Relaxed crystal structures

SrPtCl6 (R-3m), relaxed in r2SCAN+D3:
{"group": "R-3m", "cell": {"a": 9.689, "c": 7.576}, "sites": [["Sr", "3a", 0, 0, 0], ["Pt", "3b", 0, 0, 0.5], ["Cl", "18h", 0.1112, 0.8888, 0.6826]]}

SrClF (P4/nmm), relaxed in r2SCAN+D3:
{"group": "P4/nmm", "origin": 2, "cell": {"a": 4.104, "c": 6.944}, "sites": [["Sr", "2c", 0.25, 0.25, 0.201], ["F", "2a", 0.75, 0.25, 0], ["Cl", "2c", 0.25, 0.25, 0.6449]]}

SrCl2 (Fm-3m), relaxed in r2SCAN+D3:
{"group": "Fm-3m", "cell": {"a": 6.955}, "sites": [["Sr", "4a", 0, 0, 0], ["Cl", "8c", 0.25, 0.25, 0.25]]}

SrHCl (P4/nmm), relaxed in r2SCAN+D3:
{"group": "P4/nmm", "origin": 2, "cell": {"a": 4.079, "c": 6.929}, "sites": [["Sr", "2c", 0.25, 0.25, 0.2022], ["H", "2a", 0.75, 0.25, 0], ["Cl", "2c", 0.25, 0.25, 0.6487]]}

Sr2CdCl4F2 (P-4m2), relaxed in r2SCAN+D3:
{"group": "P-4m2", "cell": {"a": 4.067, "c": 12.136}, "sites": [["F", "1a", 0, 0, 0], ["F", "1b", 0.5, 0.5, 0], ["Sr", "2g", 0, 0.5, 0.1159], ["Cl", "2g", 0, 0.5, 0.7903], ["Cl", "2g", 0, 0.5, 0.3847], ["Cd", "1d", 0, 0, 0.5]]}

SrCu2CdCl6 (P312), relaxed in r2SCAN+D3:
{"group": "P312", "cell": {"a": 6.758, "c": 6.242}, "sites": [["Sr", "1a", 0, 0, 0], ["Cd", "1d", "1/3", "2/3", 0.5], ["Cu", "2i", "2/3", "1/3", 0.2862], ["Cl", "6l", 0.3484, 0.3546, 0.2604]]}

Sr2CdBr2Cl4 (C2), relaxed in r2SCAN+D3:
{"group": "C2", "cell": {"a": 20.688, "b": 5.095, "c": 5.062, "beta": 94.94}, "sites": [["Cd", "2a", 0, 0, 0], ["Cl", "4c", 0.0774, 0.3589, 0.1941], ["Cl", "4c", 0.0769, 0.8568, 0.6879], ["Sr", "4c", 0.1588, 0.356, 0.7217], ["Br", "4c", 0.2513, 0.357, 0.2522]]}

SrCd2Br3Cl3 (P31m), relaxed in r2SCAN+D3:
{"group": "P31m", "cell": {"a": 6.893, "c": 6.376}, "sites": [["Sr", "1a", 0, 0, 0], ["Cd", "2b", "1/3", "2/3", 0.45], ["Cl", "3c", 0.371, 0, 0.2128], ["Br", "3c", 0.6582, 0, 0.692]]}

SrCd2BrCl5 (P3m1), relaxed in r2SCAN+D3:
{"group": "P3m1", "cell": {"a": 4.024, "c": 17.664}, "sites": [["Sr", "1a", 0, 0, 0], ["Br", "1b", "1/3", "2/3", 0.1045], ["Cl", "1c", "2/3", "1/3", 0.277], ["Cd", "1a", 0, 0, 0.3524], ["Cl", "1b", "1/3", "2/3", 0.4283], ["Cl", "1c", "2/3", "1/3", 0.5916], ["Cd", "1a", 0, 0, 0.6671], ["Cl", "1b", "1/3", "2/3", 0.743], ["Cl", "1c", "2/3", "1/3", 0.9091]]}

RbSrCl3 (Pm-3m), relaxed in rev-vdW-DF2:
{"group": "Pm-3m", "cell": {"a": 5.618}, "sites": [["Rb", "1a", 0, 0, 0], ["Sr", "1b", 0.5, 0.5, 0.5], ["Cl", "3c", 0, 0.5, 0.5]]}

Rb2SrCl4 (I4/mmm), relaxed in r2SCAN+D3:
{"group": "I4/mmm", "cell": {"a": 5.564, "c": 16.593}, "sites": [["Sr", "2a", 0, 0, 0], ["Rb", "4e", 0, 0, 0.3601], ["Cl", "4c", 0, 0.5, 0], ["Cl", "4e", 0, 0, 0.1705]]}

Sr2CdCl4F2 (P-4m2), relaxed in rev-vdW-DF2:
{"group": "P-4m2", "cell": {"a": 4.066, "c": 12.276}, "sites": [["F", "1a", 0, 0, 0], ["F", "1b", 0.5, 0.5, 0], ["Sr", "2g", 0, 0.5, 0.1159], ["Cl", "2g", 0, 0.5, 0.7906], ["Cl", "2g", 0, 0.5, 0.384], ["Cd", "1d", 0, 0, 0.5]]}
